Relaxed structures from a DFT study of O on Te's site at the perfect screw dislocation in CdTe (F-43m)

They can include metastable forms and reference structures, such as a clean host or a free molecule. Learned potentials proposed many of the starting structures, and made any amorphous part.

The defect in the dipole's cell (Cd288OTe287, charge -2), relaxed in r2SCAN:
576
Lattice="24.4714 -22.6404 2.3182 23.7863 22.6404 -2.3204 0 0 18.5481" pbc="T T T"
Cd 33.032 11.838 -0.903
Cd 30.342 8.061 -0.764
Cd 16.923 11.76 -0.839
Te 16.914 14.595 -0.785
Te 22.297 10.818 -0.666
Te 30.349 10.899 -0.719
Te 27.67 7.101 -0.638
Cd 22.291 7.981 -0.64
Cd 24.966 11.787 -0.624
Cd 19.59 15.518 -0.564
Te 24.96 14.621 -0.496
Cd 27.629 15.591 -0.534
Te 19.529 18.337 -0.271
Te 27.578 18.421 -0.261
Cd 22.181 19.311 -0.198
Te 2.276 -0.471 0.212
Te 42.554 -0.612 0.338
Cd 45.184 0.409 0.269
Cd 4.934 0.508 0.269
Cd 30.615 -3.24 0.36
Cd 14.459 -3.308 0.485
Te 10.304 -0.44 0.502
Te 4.895 3.337 0.543
Te 36.176 -4.035 0.593
Cd 7.56 4.295 0.747
Cd 39.771 4.174 0.801
Te 7.565 7.131 0.803
Cd 36.078 -6.869 0.898
Te 39.736 7.008 0.974
Te 37.124 3.126 1.106
Cd 10.248 8.048 1.08
Cd 12.913 11.867 1.131
Cd 37.42 0.281 1.151
Cd 34.382 8.021 1.249
Te 12.941 3.252 1.293
Te 15.598 7.036 1.347
Cd 11.919 -6.969 1.396
Cd 12.924 0.412 1.409
Te 34.369 10.863 1.39
Cd 38.841 -2.913 1.53
Cd 15.621 4.193 1.541
Te 31.694 7.121 1.539
Te 18.274 10.812 1.486
Te 9.246 -7.96 1.601
Cd 31.689 4.287 1.603
Cd 18.274 7.974 1.556
Cd 20.95 11.75 1.649
Cd 28.995 11.825 1.612
Te 11.934 -4.133 1.715
Te 20.986 3.256 1.749
Te 23.648 7.057 1.683
Cd 26.318 8.025 1.681
Te 26.323 10.861 1.687
Te 29.027 3.327 1.803
Cd 23.655 4.222 1.824
Te 20.941 14.582 1.753
Te 28.992 14.662 1.764
Cd 23.607 15.548 1.833
Te 18.361 -0.562 1.87
Cd 6.454 -3.235 1.964
Te 34.696 -0.392 2.021
Cd 21.02 0.422 2.006
O 38.951 -0.846 2.068
Te 26.427 -0.475 2.118
Cd 29.087 0.497 2.074
Te 23.551 18.376 2.099
Cd 26.212 19.352 2.079
Te 23.904 -4.264 2.509
Cd 18.53 -3.349 2.533
Cd 26.57 -3.291 2.547
Te 46.503 -0.52 2.59
Te 6.284 -0.444 2.572
Cd 40.805 0.07 2.576
Cd 0.906 0.457 2.551
Te 31.999 -4.176 2.71
Cd 23.982 -18.423 2.826
Cd 23.955 -7.093 2.789
Te 15.877 -4.302 2.81
Cd 34.659 -3.178 2.788
Cd 8.933 0.533 2.824
Te 21.319 -19.403 2.891
Te 26.669 -11.777 2.948
Te 21.29 -8.065 2.859
Te 29.348 -7.971 2.865
Cd 43.655 4.079 2.897
Te 23.987 -15.587 2.958
Cd 26.657 -14.616 2.97
Cd 21.294 -10.901 2.98
Cd 29.341 -10.809 3.03
Cd 32.029 -7.018 3.002
Te 41.01 3.01 3.05
Cd 18.629 -14.696 3.084
Te 18.624 -11.857 3.145
Cd 15.923 -7.123 3.104
Te 8.917 3.359 3.076
Te 34.715 -11.749 3.249
Te 37.367 -7.928 3.267
Cd 38.391 7.989 3.31
Cd 35.696 4.187 3.365
Te 11.588 7.072 3.422
Cd 13.256 -10.824 3.498
Te 35.716 7.039 3.542
Te 14.246 10.866 3.474
Cd 11.591 4.227 3.576
Cd 14.262 8.022 3.638
Te 13.254 -7.984 3.671
Cd 33.031 11.843 3.727
Cd 40 -6.942 3.77
Cd 16.914 11.815 3.763
Te 16.891 14.658 3.768
Cd 7.883 -7.026 3.943
Te 14.315 -0.653 3.852
Te 16.957 3.214 3.886
Te 33.032 3.36 3.931
Te 19.623 7.023 3.885
Cd 30.343 8.058 3.866
Te 30.351 10.896 3.916
Te 39.938 -4.1 3.975
Cd 19.625 4.183 4.049
Te 27.672 7.098 3.998
Cd 22.295 7.98 3.995
Te 22.301 10.817 3.969
Cd 24.971 11.783 4.012
Cd 16.96 0.364 4.142
Cd 27.676 4.263 4.114
Te 24.965 14.618 4.138
Cd 19.577 15.533 4.058
Cd 27.634 15.588 4.1
Te 7.823 -4.187 4.243
Cd 10.471 -3.178 4.157
Cd 33.072 0.544 4.176
Te 25.011 3.292 4.153
Te 19.531 18.36 4.346
Cd 42.631 -3.336 4.375
Te 22.394 -0.512 4.352
Te 30.43 -0.457 4.415
Cd 25.057 0.461 4.41
Te 27.579 18.418 4.371
Cd 22.194 19.326 4.427
Cd 22.544 -3.324 4.806
Te 2.272 -0.477 4.845
Te 19.886 -4.302 4.865
Te 27.933 -4.227 4.89
Te 42.324 -0.538 4.932
Cd 45.02 0.403 4.882
Cd 4.929 0.504 4.906
Cd 30.606 -3.258 4.989
Te 25.342 -19.352 5.13
Te 25.304 -8.033 5.117
Cd 14.461 -3.308 5.12
Te 10.308 -0.44 5.137
Cd 28.008 -18.379 5.181
Cd 19.939 -7.127 5.172
Cd 27.974 -7.06 5.164
Te 4.889 3.332 5.178
Te 28.009 -15.543 5.29
Cd 22.602 -14.7 5.28
Te 22.632 -11.854 5.294
Cd 25.3 -10.872 5.259
Te 36.02 -4.115 5.28
Te 19.938 -15.699 5.382
Cd 30.681 -14.582 5.427
Te 30.69 -11.743 5.363
Te 17.273 -8.075 5.414
Te 33.367 -7.955 5.36
Cd 39.811 4.157 5.376
Cd 7.556 4.286 5.384
Te 7.558 7.122 5.44
Cd 17.274 -10.91 5.471
Cd 33.371 -10.797 5.546
Cd 36.036 -6.958 5.56
Te 39.731 7.004 5.599
Cd 10.243 8.029 5.718
Te 14.592 -11.81 5.79
Te 37.029 3.469 5.778
Cd 12.906 11.828 5.772
Te 12.943 3.253 5.928
Cd 34.37 8.033 5.873
Cd 11.921 -6.968 6.031
Cd 12.928 0.413 6.046
Te 15.6 7.037 5.978
Te 34.365 10.876 6.023
Te 18.265 10.83 6.087
Te 9.247 -7.957 6.234
Cd 15.624 4.193 6.176
Te 31.689 7.126 6.179
Cd 18.273 7.989 6.178
Cd 28.998 11.825 6.247
Cd 31.677 4.295 6.268
Te 23.651 7.054 6.319
Cd 26.321 8.021 6.319
Te 26.326 10.859 6.324
Cd 20.945 11.755 6.277
Te 11.936 -4.133 6.35
Cd 38.57 -3.276 6.367
Te 20.989 3.254 6.385
Te 29.018 3.327 6.442
Te 20.937 14.59 6.369
Te 28.995 14.661 6.4
Te 18.362 -0.562 6.507
Cd 36.59 0.865 6.484
Cd 23.657 4.219 6.461
Cd 23.606 15.553 6.459
Cd 6.457 -3.24 6.597
Te 34.192 -0.489 6.638
Cd 21.022 0.419 6.643
Cd 29.067 0.5 6.708
Te 23.554 18.382 6.723
Cd 26.217 19.356 6.71
Te 26.408 -0.479 6.753
Te 23.896 -4.268 7.143
Cd 18.532 -3.349 7.169
Cd 26.56 -3.295 7.18
Te 46.458 -0.504 7.166
Te 6.285 -0.449 7.203
Cd 0.873 0.458 7.162
Cd 23.952 -7.097 7.423
Te 15.878 -4.3 7.447
Te 31.934 -4.201 7.369
Cd 41.069 0.376 7.372
Te 21.292 -19.406 7.515
Cd 23.965 -18.438 7.451
Te 21.287 -8.067 7.493
Te 29.321 -7.991 7.506
Cd 34.606 -3.252 7.538
Cd 8.934 0.528 7.459
Te 23.974 -15.6 7.591
Cd 26.645 -14.63 7.603
Te 26.656 -11.791 7.584
Cd 21.294 -10.903 7.611
Cd 18.621 -14.694 7.704
Cd 29.329 -10.828 7.668
Cd 15.924 -7.121 7.74
Cd 31.996 -7.04 7.654
Te 41.073 3.211 7.71
Te 8.915 3.353 7.713
Te 18.622 -11.856 7.776
Te 38.433 -0.674 7.801
Te 34.705 -11.769 7.888
Te 37.374 -7.972 7.915
Cd 38.411 8.001 7.945
Cd 13.255 -10.818 8.134
Te 11.584 7.059 8.06
Te 14.248 10.842 8.115
Cd 11.589 4.216 8.213
Cd 35.648 4.366 8.157
Te 35.696 7.171 8.223
Te 13.255 -7.978 8.308
Cd 14.261 8.001 8.276
Cd 40.045 -7.091 8.436
Cd 16.929 11.748 8.41
Cd 33.031 11.845 8.367
Te 16.927 14.584 8.439
Te 14.319 -0.652 8.489
Te 16.959 3.214 8.522
Te 19.62 7.027 8.509
Cd 30.342 8.066 8.511
Cd 7.886 -7.026 8.58
Te 33.015 3.369 8.593
Te 27.673 7.098 8.638
Cd 22.294 7.979 8.629
Te 22.299 10.818 8.595
Te 30.35 10.902 8.556
Cd 24.97 11.784 8.645
Te 39.989 -4.262 8.685
Cd 19.627 4.185 8.682
Cd 19.597 15.519 8.696
Cd 27.634 15.588 8.734
Cd 10.474 -3.18 8.793
Cd 16.964 0.364 8.781
Te 25.01 3.291 8.795
Cd 27.675 4.262 8.762
Te 24.963 14.62 8.767
Te 7.826 -4.188 8.878
Cd 42.655 -3.339 8.998
Te 22.392 -0.513 8.993
Cd 32.931 0.552 8.965
Te 19.551 18.344 8.972
Te 27.584 18.42 9.002
Te 30.319 -0.463 9.097
Cd 25.055 0.461 9.054
Cd 22.209 19.318 9.062
Cd 22.544 -3.324 9.444
Te 19.886 -4.3 9.502
Te 27.9 -4.236 9.532
Te 2.263 -0.471 9.454
Cd 45.142 0.415 9.546
Cd 4.924 0.503 9.531
Te 42.475 -0.554 9.645
Cd 30.564 -3.261 9.651
Te 25.332 -19.352 9.759
Cd 28 -18.384 9.815
Te 25.295 -8.03 9.756
Cd 19.942 -7.125 9.808
Cd 27.964 -7.066 9.808
Cd 14.462 -3.307 9.758
Te 10.308 -0.442 9.773
Te 4.887 3.331 9.811
Cd 19.962 -18.471 9.862
Te 28.003 -15.547 9.924
Cd 22.629 -14.67 9.918
Te 22.637 -11.831 9.931
Cd 25.306 -10.866 9.898
Te 36.053 -4.15 9.931
Te 19.958 -15.63 10.019
Te 30.685 -11.751 10.001
Te 33.364 -7.967 9.996
Cd 7.554 4.283 10.019
Cd 30.676 -14.589 10.064
Cd 17.282 -10.903 10.106
Te 17.276 -8.069 10.05
Cd 39.742 4.189 10.062
Te 7.556 7.119 10.076
Cd 33.366 -10.808 10.184
Cd 36.041 -6.993 10.203
Te 39.728 7.028 10.248
Cd 37.024 0.423 10.287
Te 37.054 3.263 10.344
Te 14.6 -11.797 10.424
Cd 10.241 8.023 10.355
Cd 12.909 11.809 10.412
Te 12.94 3.248 10.566
Te 15.598 7.028 10.62
Cd 34.35 8.081 10.584
Cd 11.921 -6.966 10.67
Cd 12.927 0.409 10.683
Te 18.276 10.798 10.739
Te 34.363 10.912 10.683
Cd 15.622 4.186 10.814
Te 31.679 7.141 10.831
Cd 18.277 7.961 10.819
Te 9.247 -7.954 10.874
Cd 31.67 4.309 10.923
Cd 20.951 11.742 10.912
Cd 28.995 11.826 10.89
Te 11.936 -4.131 10.99
Cd 38.616 -3.288 11.039
Te 20.989 3.258 11.023
Te 23.649 7.056 10.957
Cd 26.321 8.023 10.959
Te 26.322 10.861 10.961
Te 20.951 14.575 11.007
Te 28.989 14.664 11.04
Te 18.368 -0.559 11.148
Te 29.013 3.334 11.095
Cd 23.66 4.219 11.105
Cd 23.615 15.547 11.098
Cd 6.462 -3.239 11.233
Te 34.417 -0.441 11.19
Cd 21.03 0.423 11.288
Cd 26.232 19.357 11.346
Te 26.38 -0.481 11.414
Cd 29.024 0.511 11.414
Te 23.573 18.376 11.357
Te 23.888 -4.267 11.786
Cd 18.535 -3.347 11.807
Cd 26.552 -3.295 11.831
Te 46.532 -0.512 11.827
Te 6.283 -0.446 11.832
Cd 0.933 0.466 11.805
Te 31.942 -4.197 11.997
Cd 41.099 0.361 12.026
Cd 23.991 -18.423 12.095
Te 21.284 -8.063 12.133
Te 29.328 -7.985 12.143
Cd 23.949 -7.095 12.065
Te 15.88 -4.297 12.085
Cd 34.593 -3.195 12.134
Cd 8.933 0.529 12.093
Te 21.325 -19.393 12.16
Te 23.987 -15.587 12.23
Cd 26.657 -14.621 12.243
Te 26.662 -11.783 12.223
Cd 21.294 -10.898 12.253
Cd 29.334 -10.821 12.307
Cd 32.006 -7.035 12.292
Te 41.084 3.205 12.341
Te 8.913 3.354 12.35
Cd 18.624 -14.684 12.356
Te 18.622 -11.847 12.418
Cd 15.928 -7.118 12.378
Te 38.47 -0.675 12.392
Te 34.705 -11.776 12.524
Te 37.383 -7.993 12.554
Cd 38.395 7.999 12.597
Cd 35.714 4.224 12.714
Te 11.582 7.06 12.699
Cd 13.264 -10.815 12.774
Te 35.716 7.066 12.839
Te 14.247 10.839 12.761
Te 13.258 -7.975 12.947
Cd 11.588 4.216 12.85
Cd 14.259 7.999 12.916
Cd 33.028 11.85 13.034
Cd 40.059 -7.137 13.083
Te 14.315 -0.653 13.127
Cd 16.934 11.726 13.054
Te 16.941 14.556 13.088
Cd 7.883 -7.029 13.221
Te 16.956 3.213 13.162
Te 33.044 3.354 13.212
Te 19.618 7.024 13.158
Cd 30.34 8.065 13.169
Te 22.295 10.819 13.24
Te 30.347 10.903 13.2
Te 40.035 -4.316 13.323
Cd 19.624 4.183 13.322
Te 27.669 7.102 13.283
Cd 22.292 7.981 13.266
Cd 24.966 11.786 13.284
Cd 19.608 15.498 13.333
Cd 10.469 -3.18 13.432
Cd 16.959 0.363 13.416
Te 25.014 3.294 13.44
Cd 27.68 4.266 13.418
Te 24.959 14.621 13.414
Cd 27.629 15.591 13.375
Te 7.821 -4.188 13.519
Cd 33.068 0.532 13.522
Cd 42.685 -3.356 13.633
Te 22.4 -0.506 13.643
Te 19.593 18.32 13.595
Te 30.42 -0.451 13.716
Cd 25.065 0.465 13.731
Te 27.576 18.422 13.651
Cd 22.237 19.318 13.698
Te 19.886 -4.298 14.143
Cd 22.543 -3.319 14.089
Te 2.291 -0.471 14.104
Te 27.921 -4.224 14.171
Cd 45.185 0.422 14.182
Cd 4.947 0.51 14.173
Cd 30.59 -3.25 14.288
Te 42.534 -0.571 14.269
Te 25.352 -19.345 14.402
Te 25.305 -8.022 14.394
Cd 19.941 -7.123 14.45
Cd 27.975 -7.054 14.445
Cd 14.461 -3.308 14.396
Te 10.303 -0.441 14.411
Cd 19.968 -18.469 14.5
Cd 28.017 -18.375 14.455
Cd 25.313 -10.857 14.537
Te 36.077 -4.132 14.52
Te 4.894 3.337 14.454
Te 28.013 -15.539 14.564
Cd 22.637 -14.664 14.557
Te 22.643 -11.825 14.57
Te 30.691 -11.743 14.638
Te 33.376 -7.959 14.63
Te 19.967 -15.628 14.66
Cd 30.685 -14.581 14.702
Cd 17.278 -10.904 14.749
Te 17.275 -8.069 14.69
Cd 39.768 4.17 14.707
Cd 7.56 4.291 14.659
Te 7.56 7.127 14.716
Cd 33.373 -10.799 14.819
Cd 36.05 -6.963 14.823
Cd 37.067 0.401 14.845
Te 39.736 7.015 14.884
Te 37.083 3.237 14.975
Cd 10.244 8.033 14.993
Cd 12.905 11.834 15.047
Te 14.596 -11.801 15.067
Te 12.94 3.25 15.204
Cd 34.39 8.004 15.202
Cd 11.921 -6.967 15.309
Cd 12.923 0.41 15.32
Te 15.598 7.031 15.261
Te 34.372 10.852 15.315
Te 18.27 10.807 15.4
Te 9.245 -7.95 15.52
Cd 15.621 4.189 15.452
Te 31.698 7.113 15.466
Cd 18.275 7.97 15.465
Cd 28.99 11.831 15.528
Te 11.935 -4.131 15.627
Cd 38.665 -3.284 15.636
Cd 31.712 4.276 15.557
Te 23.644 7.06 15.595
Cd 26.312 8.029 15.597
Te 26.318 10.865 15.6
Cd 20.947 11.745 15.559
Te 20.984 3.257 15.662
Te 29.044 3.323 15.732
Cd 23.652 4.225 15.74
Te 20.94 14.578 15.665
Te 28.988 14.667 15.678
Cd 23.605 15.55 15.743
Te 18.358 -0.562 15.785
Te 34.468 -0.448 15.814
Cd 6.455 -3.237 15.874
Cd 21.015 0.423 15.924
Te 23.553 18.377 16.019
Cd 26.214 19.357 15.994
Te 26.463 -0.463 16.056
Cd 29.144 0.496 16.061
Te 23.904 -4.257 16.423
Cd 18.53 -3.35 16.447
Cd 0.948 0.471 16.447
Cd 26.568 -3.281 16.467
Te 46.553 -0.515 16.469
Te 6.284 -0.445 16.481
Te 31.984 -4.182 16.626
Cd 41.142 0.317 16.637
Cd 24 -18.418 16.734
Cd 23.958 -7.087 16.703
Te 15.876 -4.302 16.723
Cd 8.934 0.531 16.735
Te 21.335 -19.389 16.797
Te 21.292 -8.058 16.771
Te 29.342 -7.975 16.778
Cd 34.659 -3.201 16.764
Cd 43.748 4.161 16.817
Te 23.995 -15.581 16.868
Cd 26.664 -14.613 16.881
Te 26.67 -11.775 16.86
Cd 21.297 -10.894 16.891
Cd 29.343 -10.811 16.945
Cd 32.019 -7.017 16.924
Te 38.524 -0.703 16.941
Cd 18.625 -14.685 16.996
Cd 15.923 -7.124 17.018
Te 41.092 3.176 16.987
Te 8.916 3.357 16.988
Te 18.626 -11.847 17.056
Te 34.706 -11.766 17.162
Te 37.379 -7.97 17.186
Cd 38.395 7.983 17.227
Te 11.585 7.067 17.337
Cd 13.255 -10.824 17.416
Cd 35.762 4.141 17.369
Te 14.244 10.856 17.395
Cd 11.59 4.223 17.488
Te 35.736 7.001 17.483
Te 13.254 -7.983 17.585
Cd 14.26 8.014 17.553
Cd 40.064 -7.157 17.723
Te 14.312 -0.654 17.764
Te 16.955 3.214 17.799
Te 19.618 7.025 17.8
Cd 7.88 -7.021 17.862
Te 40.072 -4.34 17.92
Te 33.077 3.321 17.86
Cd 19.622 4.184 17.961
Cd 27.677 4.266 18.03
Cd 10.47 -3.178 18.069
Cd 16.956 0.364 18.055
Te 25.011 3.295 18.067
Te 7.821 -4.183 18.158
Cd 42.712 -3.375 18.232
Cd 33.258 0.497 18.227
Te 22.398 -0.51 18.267
Cd 25.061 0.464 18.33
Te 30.55 -0.431 18.381
Cd 22.545 -3.322 18.722
Te 19.887 -4.301 18.779
Te 27.945 -4.213 18.804
Te 25.353 -19.34 19.045
Te 25.314 -8.016 19.03
Cd 28.017 -18.367 19.095
Cd 19.94 -7.127 19.086
Cd 27.985 -7.045 19.078
Te 28.018 -15.531 19.203
Cd 22.637 -14.664 19.192
Te 22.647 -11.824 19.207
Cd 25.316 -10.853 19.172
Te 19.97 -15.635 19.296
Cd 30.69 -14.565 19.34
Te 30.706 -11.726 19.276
Te 17.274 -8.076 19.327
Te 33.41 -7.921 19.26
Cd 17.275 -10.913 19.386
Cd 33.387 -10.765 19.455
Te 14.595 -11.816 19.703
